Monoclinic Ba3Sr3Au4Zn4As8 from first principles

This crystal was derived from Ba3Au2Zn2As4 (P-3m1; itself a constructed crystal) by replacing 50% of the Ba by Sr in an ordered pattern.

The geometry is from PBEsol (VASP, 520 eV cutoff) under symmetry constraints. Values from the machine-learned potential PET-MAD-S 1.6+D3(BJ) follow a separate relaxation.

Computing times, on virtual CPUs of a shared Intel Xeon server
Method | k-points | One run
PBEsol (VASP) | 5×5×5 | 6.2 min on 16 CPUs
r2SCAN (VASP) | 5×5×5 | 16 min on 16 CPUs
HSE06 (VASP) | 3×3×3 | 63 min on 16 CPUs
PET-MAD-S 1.6+D3(BJ) | n/a | under 1 s on 1 CPU
One run is the wall time to compute the 22-atom cell from scratch, at fixed geometry with those k-points, plus any analysis of its bands, orbitals and charges, which differs between methods.

The crystal is monoclinic, C2/m (No. 12), with a = 32.877 Å, b = 4.405 Å, c = 7.632 Å, β = 103.4°. Its sites are Zn 4i (0.2794, 0, 0.613), 4i (0.7794, 0, 0.112); As 4i (0.1997, 0, 0.537), 4i (0.6997, 0, 0.028), 4i (0.5673, 0, 0.232), 4i (0.0703, 0, 0.736); Sr 2a (0, 0, 0), 4i (0.3619, 0, 0.362); Ba 2d (0, 1/2, 1/2), 4i (0.1388, 0, 0.139); Au 4i (0.0701, 0, 0.402), 4i (0.4307, 0, 0.098).

At 0 K, PET-MAD-S 1.6+D3(BJ) finds no imaginary vibration in a supercell of 44 atoms. Its PBEsol energy of mixing from Ba3Au2Zn2As4 and Sr3Au2Zn2As4 in the P-3m1 structure is +6 meV/atom.

Formation energy (eV/atom): PBEsol gives −0.785, PET-MAD-S 1.6+D3(BJ) gives −0.927
Volume per atom (Å³): PBEsol gives 24.44, PET-MAD-S 1.6+D3(BJ) gives 24.68
Bulk modulus (GPa): PET-MAD-S 1.6+D3(BJ) gives 58

It has no band gap in PBEsol.